Relaxed structures: Im-3m Fe(110) on Pnma LaGaO3(100)

8 cells of Fe(110) on 1 of LaGaO3(100), with [001] along [001]; the film is strained by −3.5% and −3.8% in the plane and +4.0% along its normal. The learned potential PET-MAD placed the film on the substrate, for up to three pairs of terminations. DFT then relaxed up to 6 Å on each side of the interface, with the rest of the substrate held and the rest of the film rigid, and the same atoms of each slab alone.

The interface (Fe48Ga14La14O42), relaxed in r2SCAN+rVV10:
118
Lattice="5.5103 0 0 0 7.7711 0 0 0 44.8" pbc="T T F"
O 1.032 3.967 7.112
O 1.028 7.688 7.112
La 0.16 1.944 7.958
O 3.164 5.83 7.964
O 2.596 1.939 8.14
Ga 2.615 3.963 8.153
La 0.061 5.83 8.175
Ga 2.613 7.696 8.152
O 4.293 0.219 9.213
O 4.291 3.667 9.21
O 1.589 4.148 9.746
O 1.587 7.505 9.745
La 2.841 1.942 10.668
O 0.347 1.943 10.809
Ga 5.508 3.898 10.827
O 5.153 5.828 10.818
Ga 5.508 7.759 10.828
La 2.749 5.828 11.022
O 4.005 0.286 12.072
O 4.006 3.598 12.072
O 1.233 4.173 12.373
O 1.233 7.484 12.373
La 5.482 1.943 13.478
O 3.137 5.828 13.55
Ga 2.755 0 13.599
O 2.374 1.943 13.649
Ga 2.755 3.886 13.599
La 0.028 5.828 13.721
O 4.277 0.287 14.825
O 4.277 3.599 14.825
O 1.522 4.173 15.119
O 1.522 7.484 15.119
La 2.784 1.943 16.223
Ga 0 0 16.345
Ga 0 3.886 16.345
O 5.129 5.828 16.295
O 0.382 1.943 16.395
La 2.727 5.828 16.467
O 3.988 0.287 17.571
O 3.988 3.599 17.571
O 1.233 4.173 17.864
O 1.233 7.484 17.864
La 5.482 1.943 18.968
O 3.137 5.828 19.041
Ga 2.755 0 19.09
O 2.374 1.943 19.14
Ga 2.755 3.886 19.09
La 0.028 5.828 19.212
O 4.242 0.274 20.357
O 4.244 3.616 20.357
O 1.503 4.179 20.575
O 1.503 7.482 20.575
Ga 0.026 0.012 21.803
O 0.369 1.945 21.806
La 2.806 1.951 21.796
Ga 0.028 3.878 21.802
O 5.186 5.83 21.789
La 2.738 5.834 21.933
O 4.112 0.215 23.17
O 4.117 3.683 23.171
O 1.342 4.126 23.285
O 1.336 7.541 23.292
La 0.034 1.943 24.329
O 2.458 1.954 24.311
O 3.058 5.841 24.413
La 5.458 5.826 24.386
Ga 2.737 0.037 24.694
Ga 2.735 3.878 24.699
O 5.473 3.837 25.84
O 5.465 0.02 25.852
Fe 1.372 0.351 27.145
Fe 4.065 0.361 27.147
Fe 2.716 2.304 27.125
Fe 1.359 4.244 27.143
Fe 4.078 4.236 27.14
Fe 2.724 6.183 27.095
Fe 5.475 2.301 27.299
Fe 5.481 6.204 27.321
Fe 2.722 0.389 29.223
Fe 2.72 4.274 29.218
Fe 5.476 0.389 29.255
Fe 1.361 2.329 29.264
Fe 4.083 2.33 29.264
Fe 5.475 4.275 29.252
Fe 1.361 6.216 29.265
Fe 4.077 6.215 29.264
Fe 1.348 0.397 31.317
Fe 4.092 0.398 31.317
Fe 2.72 2.343 31.315
Fe 5.476 2.34 31.32
Fe 1.347 4.284 31.317
Fe 4.093 4.283 31.317
Fe 2.72 6.226 31.316
Fe 5.474 6.226 31.32
Fe 2.72 0.402 33.384
Fe 5.476 0.402 33.384
Fe 1.343 2.345 33.384
Fe 4.098 2.345 33.384
Fe 2.72 4.287 33.384
Fe 5.476 4.287 33.384
Fe 1.343 6.23 33.384
Fe 4.098 6.23 33.384
Fe 1.343 0.402 35.483
Fe 4.098 0.402 35.483
Fe 2.72 2.345 35.483
Fe 5.476 2.345 35.483
Fe 1.343 4.287 35.483
Fe 4.098 4.287 35.483
Fe 2.72 6.23 35.483
Fe 5.476 6.23 35.483
Fe 2.72 0.402 37.583
Fe 5.476 0.402 37.583
Fe 1.343 2.345 37.583
Fe 4.098 2.345 37.583
Fe 2.72 4.287 37.583
Fe 5.476 4.287 37.583
Fe 1.343 6.23 37.583
Fe 4.098 6.23 37.583

The strained slab of Im-3m Fe(110) alone (Fe48), relaxed in r2SCAN+rVV10:
48
Lattice="5.5103 0 0 0 7.7711 0 0 0 24" pbc="T T F"
Fe 1.359 0.429 6.826
Fe 4.114 0.429 6.826
Fe 2.736 2.372 6.826
Fe 5.491 2.372 6.826
Fe 1.359 4.314 6.826
Fe 4.114 4.314 6.826
Fe 2.736 6.257 6.826
Fe 5.491 6.257 6.826
Fe 2.736 0.429 8.889
Fe 5.492 0.429 8.889
Fe 1.359 2.372 8.889
Fe 4.114 2.372 8.889
Fe 2.736 4.314 8.889
Fe 5.492 4.314 8.889
Fe 1.359 6.257 8.889
Fe 4.114 6.257 8.889
Fe 1.359 0.429 10.968
Fe 4.114 0.429 10.968
Fe 2.736 2.372 10.968
Fe 5.491 2.372 10.968
Fe 1.359 4.314 10.968
Fe 4.114 4.314 10.968
Fe 2.736 6.257 10.968
Fe 5.491 6.257 10.968
Fe 2.736 0.429 13.05
Fe 5.491 0.429 13.05
Fe 1.359 2.372 13.05
Fe 4.114 2.372 13.05
Fe 2.736 4.314 13.05
Fe 5.491 4.314 13.05
Fe 1.359 6.257 13.05
Fe 4.114 6.257 13.05
Fe 1.359 0.429 15.149
Fe 4.114 0.429 15.149
Fe 2.736 2.372 15.149
Fe 5.491 2.372 15.149
Fe 1.359 4.314 15.149
Fe 4.114 4.314 15.149
Fe 2.736 6.257 15.149
Fe 5.491 6.257 15.149
Fe 2.736 0.429 17.248
Fe 5.491 0.429 17.248
Fe 1.359 2.372 17.248
Fe 4.114 2.372 17.248
Fe 2.736 4.314 17.248
Fe 5.491 4.314 17.248
Fe 1.359 6.257 17.248
Fe 4.114 6.257 17.248

The interface (Fe48Ga14La14O42), relaxed in r2SCAN+rVV10:
118
Lattice="5.5103 0 0 0 7.7711 0 0 0 44.8" pbc="T T F"
O 1.026 3.901 7.131
O 4.745 7.749 7.085
O 2.537 1.768 8.039
La 0.128 1.846 8.113
O 2.949 5.832 8.077
Ga 3.117 7.728 8.067
Ga 2.582 3.889 8.151
La 0.034 5.755 8.167
O 4.255 3.638 9.096
O 1.3 7.517 9.467
O 4.018 0.18 9.689
O 1.591 4.049 9.779
La 2.779 1.924 10.773
O 5.134 5.769 10.811
O 0.307 1.94 10.864
Ga 0.008 3.883 10.893
La 2.716 5.895 10.926
Ga 5.49 7.729 10.883
O 3.98 3.593 12.065
O 4.046 0.281 12.213
O 1.233 4.173 12.393
O 1.233 7.484 12.393
La 5.482 1.943 13.497
Ga 2.755 0 13.619
Ga 2.755 3.886 13.619
O 3.137 5.828 13.569
O 2.374 1.943 13.669
La 0.028 5.828 13.741
O 4.277 0.287 14.845
O 4.277 3.599 14.845
O 1.522 4.173 15.138
O 1.522 7.484 15.138
La 2.784 1.943 16.243
O 5.129 5.828 16.315
Ga 0 0 16.364
O 0.382 1.943 16.414
Ga 0 3.886 16.364
La 2.727 5.828 16.486
O 3.988 0.287 17.591
O 3.988 3.599 17.591
O 1.233 4.173 17.884
O 1.233 7.484 17.884
La 5.482 1.943 18.988
Ga 2.755 0 19.11
Ga 2.755 3.886 19.11
O 3.137 5.828 19.06
O 2.374 1.943 19.16
La 0.028 5.828 19.232
O 4.275 3.642 20.332
O 4.203 0.263 20.428
O 1.524 4.182 20.616
O 1.472 7.468 20.557
Ga 0.053 0.051 21.83
O 0.377 1.953 21.797
Ga 0.014 3.859 21.812
O 5.21 5.85 21.826
La 2.8 1.933 21.856
La 2.751 5.836 21.904
O 4.053 3.65 23.086
O 4.223 0.264 23.293
O 1.447 7.636 23.253
O 1.268 4.062 23.35
O 3.052 5.831 24.34
La 5.489 5.865 24.323
La 0.055 2.003 24.459
O 2.517 1.99 24.487
Ga 2.802 0.019 24.733
Ga 2.776 3.911 24.7
O 4.669 4.046 25.758
O 0.295 7.62 25.895
Fe 3.087 4.95 27.114
Fe 0.344 4.912 27.249
Fe 1.709 6.929 27.161
Fe 4.453 6.963 27.221
Fe 3.076 1.087 27.282
Fe 1.741 3.014 27.343
Fe 0.342 1.113 27.414
Fe 4.463 2.983 27.369
Fe 1.721 4.96 29.299
Fe 4.461 4.958 29.305
Fe 0.338 6.896 29.318
Fe 3.087 6.891 29.289
Fe 1.73 1.065 29.393
Fe 4.452 1.069 29.39
Fe 0.346 3.01 29.398
Fe 3.089 3.016 29.392
Fe 0.337 1.062 31.433
Fe 3.093 1.063 31.436
Fe 1.717 3.016 31.435
Fe 4.469 3.015 31.437
Fe 0.339 4.958 31.402
Fe 3.09 4.958 31.401
Fe 1.719 6.892 31.399
Fe 4.465 6.892 31.401
Fe 1.715 1.067 33.486
Fe 4.47 1.067 33.486
Fe 0.337 3.01 33.486
Fe 3.093 3.01 33.486
Fe 1.715 4.953 33.486
Fe 4.47 4.953 33.486
Fe 0.337 6.896 33.486
Fe 3.093 6.896 33.486
Fe 0.337 1.067 35.585
Fe 3.093 1.067 35.585
Fe 1.715 3.01 35.585
Fe 4.47 3.01 35.585
Fe 0.337 4.953 35.585
Fe 3.093 4.953 35.585
Fe 1.715 6.896 35.585
Fe 4.47 6.896 35.585
Fe 1.715 1.067 37.685
Fe 4.47 1.067 37.685
Fe 0.337 3.01 37.685
Fe 3.093 3.01 37.685
Fe 1.715 4.953 37.685
Fe 4.47 4.953 37.685
Fe 0.337 6.896 37.685
Fe 3.093 6.896 37.685
